Relaxed structures from a DFT study of these cases:
- Ti (P63/mmc)
- pseudomorphic Ti on W(100)

They can include metastable forms and reference structures, such as a clean host or a free molecule. Learned potentials proposed many of the starting structures, and made any amorphous part.

Whole layers (TiW10, net moment 0.9 μB), relaxed in r2SCAN+rVV10 with the first 2 atoms held:
11
Lattice="3.1616 0 0 0 3.1616 0 0 0 36.2" pbc="T T F"
W 0 0 2
W 1.581 1.581 3.581
W 0 0 5.157
W 1.581 1.581 6.733
W 0 0 8.316
W 1.581 1.581 9.891
W 0 0 11.482
W 1.581 1.581 13.039
W 0 0 14.654
W 1.581 1.581 16.216
Ti 0 0 17.715

Whole layers (TiW10), relaxed in PBEsol with the first 2 atoms held:
11
Lattice="3.1545 0 0 0 3.1545 0 0 0 36.1185" pbc="T T F"
W 0 0 1.996
W 1.577 1.577 3.573
W 0 0 5.142
W 1.577 1.577 6.716
W 0 0 8.295
W 1.577 1.577 9.869
W 0 0 11.455
W 1.577 1.577 13.006
W 0 0 14.623
W 1.577 1.577 16.178
Ti 0 0 17.663

Whole layers (TiW10), relaxed in rev-vdW-DF2 with the first 2 atoms held:
11
Lattice="3.172 0 0 0 3.172 0 0 0 36.3191" pbc="T T F"
W 0 0 2.007
W 1.586 1.586 3.593
W 0 0 5.173
W 1.586 1.586 6.754
W 0 0 8.343
W 1.586 1.586 9.924
W 0 0 11.52
W 1.586 1.586 13.079
W 0 0 14.704
W 1.586 1.586 16.269
Ti 0 0 17.765

Whole layers (TiW10), relaxed in RPBE with the first 2 atoms held:
11
Lattice="3.1975 0 0 0 3.1975 0 0 0 36.6112" pbc="T T F"
W 0 0 2.023
W 1.599 1.599 3.621
W 0 0 5.216
W 1.599 1.599 6.81
W 0 0 8.41
W 1.599 1.599 10.004
W 0 0 11.613
W 1.599 1.599 13.186
W 0 0 14.822
W 1.599 1.599 16.4
Ti 0 0 17.915

Whole layers (Ti2W10, net moment 0.8 μB), relaxed in r2SCAN+rVV10 with the first 2 atoms held:
12
Lattice="3.1616 0 0 0 3.1616 0 0 0 36.2" pbc="T T F"
W 0 0 2
W 1.581 1.581 3.581
W 0 0 5.155
W 1.581 1.581 6.735
W 0 0 8.312
W 1.581 1.581 9.895
W 0 0 11.477
W 1.581 1.581 13.041
W 0 0 14.642
W 1.581 1.581 16.187
Ti 0 0 17.782
Ti 1.581 1.581 19.389

Whole layers (Ti2W10), relaxed in PBEsol with the first 2 atoms held:
12
Lattice="3.1545 0 0 0 3.1545 0 0 0 36.1185" pbc="T T F"
W 0 0 1.996
W 1.577 1.577 3.573
W 0 0 5.138
W 1.577 1.577 6.717
W 0 0 8.289
W 1.577 1.577 9.868
W 0 0 11.448
W 1.577 1.577 13.009
W 0 0 14.604
W 1.577 1.577 16.151
Ti 0 0 17.728
Ti 1.577 1.577 19.305

Whole layers (Ti2W10), relaxed in rev-vdW-DF2 with the first 2 atoms held:
12
Lattice="3.172 0 0 0 3.172 0 0 0 36.3191" pbc="T T F"
W 0 0 2.007
W 1.586 1.586 3.593
W 0 0 5.169
W 1.586 1.586 6.755
W 0 0 8.337
W 1.586 1.586 9.923
W 0 0 11.513
W 1.586 1.586 13.083
W 0 0 14.688
W 1.586 1.586 16.243
Ti 0 0 17.829
Ti 1.586 1.586 19.419

Whole layers (Ti2W10), relaxed in RPBE with the first 2 atoms held:
12
Lattice="3.1975 0 0 0 3.1975 0 0 0 36.6112" pbc="T T F"
W 0 0 2.023
W 1.599 1.599 3.621
W 0 0 5.212
W 1.599 1.599 6.811
W 0 0 8.404
W 1.599 1.599 10.005
W 0 0 11.605
W 1.599 1.599 13.188
W 0 0 14.807
W 1.599 1.599 16.37
Ti 0 0 17.986
Ti 1.599 1.599 19.618

Whole layers (Ti3W10, net moment 0.6 μB), relaxed in r2SCAN+rVV10 with the first 2 atoms held:
13
Lattice="3.1616 0 0 0 3.1616 0 0 0 36.2" pbc="T T F"
W 0 0 2
W 1.581 1.581 3.581
W 0 0 5.155
W 1.581 1.581 6.735
W 0 0 8.313
W 1.581 1.581 9.893
W 0 0 11.478
W 1.581 1.581 13.041
W 0 0 14.645
W 1.581 1.581 16.191
Ti 0 0 17.77
Ti 1.581 1.581 19.57
Ti 0 0 21.179

Whole layers (Ti3W10), relaxed in PBEsol with the first 2 atoms held:
13
Lattice="3.1545 0 0 0 3.1545 0 0 0 36.1185" pbc="T T F"
W 0 0 1.995
W 1.577 1.577 3.573
W 0 0 5.139
W 1.577 1.577 6.717
W 0 0 8.291
W 1.577 1.577 9.868
W 0 0 11.45
W 1.577 1.577 13.007
W 0 0 14.612
W 1.577 1.577 16.153
Ti 0 0 17.719
Ti 1.577 1.577 19.446
Ti 0 0 20.995

Whole layers (Ti3W10), relaxed in rev-vdW-DF2 with the first 2 atoms held:
13
Lattice="3.172 0 0 0 3.172 0 0 0 36.3191" pbc="T T F"
W 0 0 2.007
W 1.586 1.586 3.593
W 0 0 5.17
W 1.586 1.586 6.756
W 0 0 8.34
W 1.586 1.586 9.924
W 0 0 11.516
W 1.586 1.586 13.081
W 0 0 14.696
W 1.586 1.586 16.246
Ti 0 0 17.822
Ti 1.586 1.586 19.557
Ti 0 0 21.116

Whole layers (Ti3W10), relaxed in RPBE with the first 2 atoms held:
13
Lattice="3.1975 0 0 0 3.1975 0 0 0 36.6112" pbc="T T F"
W 0 0 2.023
W 1.599 1.599 3.621
W 0 0 5.213
W 1.599 1.599 6.811
W 0 0 8.406
W 1.599 1.599 10.003
W 0 0 11.607
W 1.599 1.599 13.184
W 0 0 14.812
W 1.599 1.599 16.372
Ti 0 0 17.973
Ti 1.599 1.599 19.781
Ti 0 0 21.385

Whole layers (TiW10, net moment 0.4 μB), relaxed in r2SCAN+rVV10 with the first 2 atoms held:
11
Lattice="3.1616 0 0 0 3.1616 0 0 0 36.2" pbc="T T F"
W 0 0 2
W 1.581 1.581 3.581
W 0 0 5.154
W 1.581 1.581 6.735
W 0 0 8.312
W 1.581 1.581 9.896
W 0 0 11.464
W 1.581 1.581 13.055
W 0 0 14.601
Ti 1.581 1.581 16.197
W 0 0 17.642

Whole layers (TiW10, net moment 0.1 μB), relaxed in PBEsol with the first 2 atoms held:
11
Lattice="3.1545 0 0 0 3.1545 0 0 0 36.1185" pbc="T T F"
W 0 0 1.996
W 1.577 1.577 3.573
W 0 0 5.139
W 1.577 1.577 6.716
W 0 0 8.291
W 1.577 1.577 9.868
W 0 0 11.437
W 1.577 1.577 13.014
W 0 0 14.569
Ti 1.577 1.577 16.149
W 0 0 17.539

Whole layers (TiW10), relaxed in rev-vdW-DF2 with the first 2 atoms held:
11
Lattice="3.172 0 0 0 3.172 0 0 0 36.3191" pbc="T T F"
W 0 0 2.007
W 1.586 1.586 3.593
W 0 0 5.17
W 1.586 1.586 6.755
W 0 0 8.338
W 1.586 1.586 9.924
W 0 0 11.502
W 1.586 1.586 13.088
W 0 0 14.649
Ti 1.586 1.586 16.241
W 0 0 17.643

Whole layers (TiW10, net moment 0.8 μB), relaxed in RPBE with the first 2 atoms held:
11
Lattice="3.1975 0 0 0 3.1975 0 0 0 36.6112" pbc="T T F"
W 0 0 2.023
W 1.599 1.599 3.621
W 0 0 5.214
W 1.599 1.599 6.81
W 0 0 8.406
W 1.599 1.599 10.006
W 0 0 11.594
W 1.599 1.599 13.199
W 0 0 14.766
Ti 1.599 1.599 16.383
W 0 0 17.824
